Relaxed crystal structures

YAu3O3 (P63/mmc), relaxed in r2SCAN:
{"group": "P6_3/mmc", "cell": {"a": 6.384, "c": 6.463}, "sites": [["Y", "2a", 0, 0, 0], ["Au", "6h", 0.4657, 0.9314, 0.25], ["O", "6h", 0.8484, 0.6968, 0.25]]}

YAu3O3 (R-3c), relaxed in r2SCAN:
{"group": "R-3c", "cell": {"a": 10.981, "c": 6.633}, "sites": [["Y", "6b", 0, 0, 0], ["Au", "18d", 0.5, 0, 0], ["O", "18e", 0.1451, 0, 0.25]]}

YAu3O3 (C2), relaxed in r2SCAN:
{"group": "C2", "cell": {"a": 99.665, "b": 3.739, "c": 5.599, "beta": 91.64}, "sites": [["O", "2a", 0, 0.1971, 0], ["O", "2b", 0, 0.197, 0.5], ["Au", "4c", 0.0103, 0.9335, 0.2552], ["O", "4c", 0.0223, 0.7358, 0.0121], ["O", "4c", 0.0223, 0.7358, 0.5106], ["Y", "4c", 0.0223, 0.2533, 0.7613], ["Y", "4c", 0.0418, 0.7296, 0.2714], ["O", "4c", 0.0418, 0.2471, 0.0207], ["O", "4c", 0.0418, 0.2471, 0.5222], ["Au", "4c", 0.0538, 0.0494, 0.7774], ["O", "4c", 0.0641, 0.7859, 0.0323], ["O", "4c", 0.0641, 0.7859, 0.5324], ["Au", "4c", 0.0744, 0.0494, 0.2878], ["O", "4c", 0.0864, 0.2471, 0.045], ["O", "4c", 0.0864, 0.2471, 0.5432], ["Y", "4c", 0.0863, 0.7293, 0.794], ["Y", "4c", 0.106, 0.253, 0.3039], ["O", "4c", 0.1059, 0.7359, 0.0532], ["O", "4c", 0.1059, 0.736, 0.5543], ["Au", "4c", 0.1179, 0.9353, 0.81], ["O", "4c", 0.1283, 0.1997, 0.0638], ["O", "4c", 0.1284, 0.1999, 0.5671], ["Au", "4c", 0.1394, 0.9386, 0.3211], ["O", "4c", 0.1508, 0.76, 0.0623], ["O", "4c", 0.1508, 0.7601, 0.5912], ["Y", "4c", 0.1478, 0.2674, 0.8254], ["Au", "4c", 0.1744, 0.6268, 0.09], ["Au", "4c", 0.1744, 0.6268, 0.5874], ["Au", "4c", 0.1908, 0.1407, 0.3469], ["Au", "4c", 0.1905, 0.1418, 0.8468], ["Au", "4c", 0.2077, 0.6474, 0.1046], ["Au", "4c", 0.2077, 0.6475, 0.6056], ["Au", "4c", 0.2245, 0.1481, 0.363], ["Au", "4c", 0.2245, 0.1476, 0.8632], ["Au", "4c", 0.2416, 0.6471, 0.1211], ["Au", "4c", 0.2415, 0.6469, 0.6209]]}

YAu3O3 (I4132), relaxed in r2SCAN:
{"group": "I4_132", "cell": {"a": 10.398}, "sites": [["Y", "8a", 0.125, 0.125, 0.125], ["Au", "24f", 0.3768, 0, 0.25], ["O", "24g", 0.125, 0.101, 0.351]]}

YAu3O3 (P1), relaxed in r2SCAN:
{"group": "P1", "cell": {"a": 3.757, "b": 5.606, "c": 49.312, "alpha": 88.54, "beta": 88.43, "gamma": 90.34}, "sites": [["O", "1a", 0.74, 0, 0], ["O", "1a", 0.7394, 0.516, -0.0009], ["Y", "1a", 0.2434, 0.7589, 0.0054], ["Y", "1a", 0.7237, 0.248, 0.0358], ["O", "1a", 0.2211, 0.9929, 0.0427], ["O", "1a", 0.2343, 0.4901, 0.0393], ["Au", "1a", 0.0227, 0.7159, 0.0659], ["O", "1a", 0.758, 0.9283, 0.0906], ["O", "1a", 0.7617, 0.4343, 0.0822], ["Au", "1a", 0.0033, 0.205, 0.1072], ["O", "1a", 0.1919, 0.9697, 0.1336], ["O", "1a", 0.1805, 0.4673, 0.13], ["Y", "1a", 0.6686, 0.711, 0.1329], ["Y", "1a", 0.1779, 0.1965, 0.1719], ["O", "1a", 0.6577, 0.9418, 0.1718], ["O", "1a", 0.6643, 0.4419, 0.1719], ["Au", "1a", 0.8498, 0.6905, 0.1961], ["O", "1a", 0.1052, 0.9425, 0.2159], ["O", "1a", 0.1054, 0.4418, 0.2175], ["Au", "1a", 0.8356, 0.181, 0.2375], ["O", "1a", 0.6323, 0.9215, 0.2613], ["O", "1a", 0.628, 0.4203, 0.262], ["Y", "1a", 0.148, 0.673, 0.2618], ["Y", "1a", 0.6087, 0.1663, 0.3013], ["O", "1a", 0.1249, 0.918, 0.3013], ["O", "1a", 0.129, 0.4189, 0.3009], ["Au", "1a", 0.9203, 0.6594, 0.3253], ["O", "1a", 0.6496, 0.8999, 0.3465], ["O", "1a", 0.6501, 0.3996, 0.3453], ["Au", "1a", 0.9047, 0.1502, 0.3668], ["O", "1a", 0.0945, 0.8989, 0.3912], ["O", "1a", 0.0909, 0.3982, 0.3907], ["Y", "1a", 0.5747, 0.6466, 0.3911], ["Y", "1a", 0.0855, 0.1358, 0.4306], ["O", "1a", 0.5655, 0.8836, 0.4302], ["O", "1a", 0.5691, 0.3844, 0.4305], ["Au", "1a", 0.7565, 0.6317, 0.4545], ["O", "1a", 0.0121, 0.8821, 0.4746], ["O", "1a", 0.0119, 0.3811, 0.4757], ["Au", "1a", 0.7421, 0.1223, 0.496], ["O", "1a", 0.5387, 0.8636, 0.5199], ["O", "1a", 0.5354, 0.3635, 0.5204], ["Y", "1a", 0.0552, 0.6147, 0.5202], ["Y", "1a", 0.5173, 0.1068, 0.5599], ["O", "1a", 0.0314, 0.8563, 0.5596], ["O", "1a", 0.0342, 0.3603, 0.5597], ["Au", "1a", 0.8164, 0.6016, 0.5837], ["O", "1a", 0.5651, 0.8582, 0.6029], ["O", "1a", 0.5671, 0.3332, 0.6028], ["Au", "1a", 0.9045, 0.0921, 0.6242], ["Au", "1a", 0.3498, 0.8263, 0.6527], ["Au", "1a", 0.3519, 0.3433, 0.653], ["Au", "1a", 0.8534, 0.0776, 0.6864], ["Au", "1a", 0.849, 0.5781, 0.6857], ["Au", "1a", 0.3488, 0.8191, 0.7202], ["Au", "1a", 0.3489, 0.321, 0.7202], ["Au", "1a", 0.8387, 0.0624, 0.7539], ["Au", "1a", 0.8368, 0.5623, 0.7542], ["Au", "1a", 0.3232, 0.8049, 0.7883], ["Au", "1a", 0.3233, 0.3044, 0.7883], ["Au", "1a", 0.8093, 0.0471, 0.822], ["Au", "1a", 0.81, 0.5472, 0.8221], ["Au", "1a", 0.2971, 0.7897, 0.856], ["Au", "1a", 0.2969, 0.2896, 0.856], ["Au", "1a", 0.7845, 0.0316, 0.8902], ["Au", "1a", 0.7838, 0.5324, 0.8904], ["Au", "1a", 0.2725, 0.7752, 0.9237], ["Au", "1a", 0.2727, 0.2739, 0.9232], ["Au", "1a", 0.7632, 0.0204, 0.9565], ["Au", "1a", 0.7611, 0.5131, 0.9562]]}

YAu3O3 (P21/m), relaxed in r2SCAN:
{"group": "P2_1/m", "cell": {"a": 3.769, "b": 5.665, "c": 48.5, "beta": 91.32}, "sites": [["Y", "2e", 0.7419, 0.25, 0.02], ["O", "4f", 0.2612, -0.0004, 0.0199], ["Au", "2e", 0.072, 0.75, 0.0443], ["O", "4f", 0.8167, 0, 0.0652], ["Au", "2e", 0.0844, 0.25, 0.086], ["O", "4f", 0.2878, 0.0002, 0.1104], ["Y", "2e", 0.7687, 0.75, 0.1103], ["Y", "2e", 0.3081, 0.25, 0.1503], ["O", "4f", 0.7888, -0.0009, 0.1503], ["Au", "2e", -0.0075, 0.75, 0.1747], ["O", "4f", 0.2591, 0.0045, 0.195], ["Au", "2e", 0.0038, 0.25, 0.2159], ["O", "4f", 0.8181, -0.005, 0.2407], ["Y", "2e", 0.3253, 0.75, 0.2456], ["O", "4f", 0.3268, 0.0047, 0.2828], ["Y", "2e", 0.8272, 0.25, 0.2769], ["Au", "4f", 0.3839, -0.0265, 0.3271], ["O", "2e", 0.7591, 0.25, 0.3234], ["Au", "2e", 0.9884, 0.25, 0.3662], ["Au", "2e", 0.9148, 0.75, 0.3624], ["Au", "4f", 0.466, -0.0042, 0.3978], ["Au", "2e", 0.9761, 0.25, 0.4314], ["Au", "2e", 0.9727, 0.75, 0.4321], ["Au", "4f", 0.4865, 0.0001, 0.466], ["Au", "2e", -0.0005, 0.25, 0.4998]]}

YAu3O3 (C2/m), relaxed in r2SCAN:
{"group": "C2/m", "cell": {"a": 14.911, "b": 3.312, "c": 9.381, "beta": 113.37}, "sites": [["Y", "4i", 0.142, 0, 0.3436], ["Au", "4i", 0.2037, 0, 0.8734], ["Au", "4i", 0.4128, 0, 0.369], ["Au", "4i", 0.4212, 0, 0.0369], ["O", "4i", 0.3155, 0, 0.4714], ["O", "4i", 0.3335, 0, 0.8061], ["O", "4i", 0.489, 0, 0.7327]]}
